Relaxed surfaces of HfTiPd6 (P63/mmc)

Miller indices refer to the conventional cell with roughly a = 5.6 Å, c = 9.1 Å. A slab's termination, or an adsorbate's site, needn't be the most stable one. Unless it was free, the lattice is the bulk crystal's, which may come from another functional.

A (0001) slab (4 Hf, 24 Pd and 4 Ti atoms), relaxed in r2SCAN with the first 16 atoms held:
32
Lattice="5.5638 0 0 -2.7819 4.8184 0 0 0 30.9758" pbc="T T F"
Pd 1.41 0.814 12.065
Pd 4.154 0.814 12.065
Ti 0 3.212 12.065
Pd 2.782 3.19 12.065
Hf 0 0 14.347
Pd 2.782 0 14.347
Pd -1.391 2.409 14.347
Pd 1.391 2.409 14.347
Pd 0 1.628 16.629
Ti 2.782 1.606 16.629
Pd -1.372 4.004 16.629
Pd 1.372 4.004 16.629
Hf 0 0 18.911
Pd 2.782 0 18.911
Pd -1.391 2.409 18.911
Pd 1.391 2.409 18.911
Pd 0 1.593 7.51
Pd -1.402 4.022 7.51
Pd 1.402 4.022 7.51
Ti 2.782 1.606 7.705
Hf 0 0 9.7
Pd -1.382 2.414 9.801
Pd 1.382 2.414 9.801
Pd 0 4.808 9.801
Pd 1.41 0.814 21.18
Pd 4.154 0.814 21.18
Pd 2.782 3.191 21.18
Ti 0 3.212 21.398
Hf 0 0 23.319
Pd -1.363 2.425 23.483
Pd 1.363 2.425 23.483
Pd 0 4.787 23.483

A (10-10) slab (6 Hf, 36 Pd and 6 Ti atoms), relaxed in r2SCAN with the first 16 atoms held:
48
Lattice="5.5638 0 0 0 9.129 0 0 0 28.6631" pbc="T T F"
Ti 0 2.282 12.318
Pd 2.782 2.282 12.34
Pd 1.391 0 13.121
Pd 4.173 0 13.121
Pd 1.391 4.565 13.121
Pd 4.173 4.565 13.121
Pd 0 6.847 13.903
Ti 2.782 6.847 13.925
Pd 1.41 2.282 14.717
Pd 4.154 2.282 14.717
Hf 0 0 15.531
Pd 2.782 0 15.531
Hf 0 4.565 15.531
Pd 2.782 4.565 15.531
Pd 1.41 6.847 16.345
Pd 4.154 6.847 16.345
Pd 0 2.282 7.624
Ti 2.782 2.282 7.84
Pd 1.394 4.593 8.294
Pd 4.169 4.593 8.294
Pd 1.394 9.1 8.294
Pd 4.169 9.1 8.294
Pd 2.782 6.847 8.953
Ti 0 6.847 9.203
Pd 1.376 2.282 9.945
Pd 4.188 2.282 9.945
Hf 2.782 4.603 10.622
Hf 2.782 9.091 10.622
Pd 0 4.574 10.719
Pd 0 9.119 10.719
Pd 1.373 6.847 11.52
Pd 4.19 6.847 11.52
Pd 0 2.282 17.167
Ti 2.782 2.282 17.33
Pd 1.389 0.005 17.933
Pd 4.174 0.005 17.933
Pd 1.389 4.56 17.933
Pd 4.174 4.56 17.933
Pd 2.782 6.847 18.693
Ti 0 6.847 18.925
Pd 1.388 2.282 19.593
Pd 4.176 2.282 19.593
Hf 2.782 4.619 20.239
Hf 2.782 9.074 20.239
Pd 0 4.607 20.368
Pd 0 9.087 20.368
Pd 1.374 6.847 21.162
Pd 4.19 6.847 21.162

A (10-11) slab (6 Hf, 36 Pd and 6 Ti atoms), relaxed in r2SCAN with the first 16 atoms held:
48
Lattice="5.5638 0 0 2.7819 10.3226 0 0 0 26.373" pbc="T T F"
Pd 1.372 3.426 11.761
Pd 4.192 3.426 11.761
Pd 1.391 0.663 12.107
Pd 4.173 0.663 12.107
Hf 2.782 5.824 12.107
Pd 5.564 5.824 12.107
Pd 4.192 8.223 12.452
Pd 6.936 8.223 12.452
Ti 2.782 2.307 13.882
Pd 5.564 2.317 13.863
Pd 1.391 4.7 14.237
Pd 4.173 4.7 14.237
Hf 2.782 9.861 14.237
Pd 5.564 9.861 14.237
Pd 2.782 7.083 14.612
Ti 5.564 7.093 14.592
Pd 4.186 5.736 7.555
Pd 6.942 5.736 7.555
Pd 1.37 2.946 7.898
Pd 4.193 2.946 7.898
Pd 2.782 8.118 7.862
Hf 5.564 8.095 7.99
Pd 1.361 0.147 8.175
Pd 4.203 0.147 8.175
Ti 5.564 4.527 9.424
Pd 2.782 4.596 9.614
Hf 2.782 1.83 9.924
Pd 5.564 1.77 9.975
Pd 4.166 6.968 9.999
Pd 6.961 6.968 9.999
Ti 2.782 9.382 10.164
Pd 5.564 9.342 10.361
Pd 1.409 1.164 16.032
Pd 4.155 1.164 16.032
Pd 2.782 3.565 16.358
Pd 4.174 8.734 16.403
Pd 6.953 8.734 16.403
Hf 5.564 3.526 16.458
Pd 4.158 5.985 16.725
Pd 6.969 5.985 16.725
Ti 5.564 0.109 18.005
Pd 2.782 0.025 18.145
Hf 5.564 7.596 18.427
Pd 2.782 7.582 18.524
Pd 1.385 2.459 18.552
Pd 4.179 2.459 18.552
Ti 2.782 4.799 18.622
Pd 5.564 4.844 18.865

A (20-21) slab (10 Hf, 60 Pd and 10 Ti atoms), relaxed in r2SCAN with the first 26 atoms held:
80
Lattice="5.5638 0 0 2.7819 18.8832 0 0 0 26.6472" pbc="T T F"
Pd 1.372 5.183 11.199
Pd 4.192 5.183 11.199
Ti 5.564 14.627 11.188
Pd 1.391 2.569 12.159
Pd 4.173 2.569 12.159
Hf 2.782 12.011 12.159
Pd 5.564 12.011 12.159
Ti 5.564 9.394 13.129
Pd 4.192 18.839 13.119
Pd 6.936 18.839 13.119
Pd 2.782 9.389 13.151
Pd 1.391 6.983 13.324
Pd 4.173 6.983 13.324
Hf 2.782 16.424 13.324
Pd 5.564 16.424 13.324
Ti 2.782 4.571 13.518
Pd 5.564 4.577 13.497
Pd 4.192 14.01 13.528
Pd 6.936 14.01 13.528
Pd 2.782 1.954 14.488
Hf 5.564 1.954 14.488
Pd 4.173 11.396 14.488
Pd 6.955 11.396 14.488
Pd 1.41 8.782 15.448
Pd 4.154 8.782 15.448
Ti 5.564 18.221 15.459
Pd 1.357 3.889 7.617
Pd 4.207 3.889 7.617
Pd 1.364 1.163 8.449
Pd 4.2 1.163 8.449
Pd 5.564 10.59 8.586
Pd 1.394 8.195 8.662
Pd 4.17 8.195 8.662
Pd 2.782 17.682 8.696
Pd 2.782 5.864 8.757
Ti 2.782 10.609 8.811
Hf 5.564 17.668 8.803
Ti 5.564 5.746 8.961
Pd 4.199 15.278 8.959
Pd 6.929 15.278 8.959
Pd 5.564 3.148 9.846
Hf 2.782 3.212 9.782
Pd 4.168 12.633 9.794
Pd 6.96 12.633 9.794
Ti 5.564 0.562 10.64
Pd 2.782 0.566 10.828
Pd 4.195 9.991 10.842
Pd 6.933 9.991 10.842
Hf 2.782 7.586 10.902
Pd 5.564 7.581 11.009
Pd 4.164 17.048 11.027
Pd 6.963 17.048 11.027
Pd 2.782 14.622 11.185
Pd 2.782 18.217 15.475
Pd 2.782 6.351 15.64
Hf 5.564 6.36 15.748
Pd 4.175 15.831 15.651
Pd 6.953 15.831 15.651
Pd 5.564 13.416 15.797
Pd 1.41 3.953 15.855
Pd 4.153 3.953 15.855
Ti 2.782 13.406 15.99
Pd 1.399 1.338 16.791
Pd 4.164 1.338 16.791
Hf 5.564 10.808 16.796
Pd 2.782 10.62 16.973
Ti 2.782 8.079 17.576
Pd 5.564 8.151 17.79
Pd 4.162 17.621 17.817
Pd 6.965 17.621 17.817
Hf 5.564 15.155 17.857
Ti 5.564 3.38 17.989
Pd 1.385 5.758 18.027
Pd 4.179 5.758 18.027
Pd 2.782 15.165 17.99
Pd 4.133 12.763 18.135
Pd 6.994 12.763 18.135
Pd 2.782 3.274 18.186
Hf 2.782 0.685 18.952
Pd 5.564 0.991 19.086
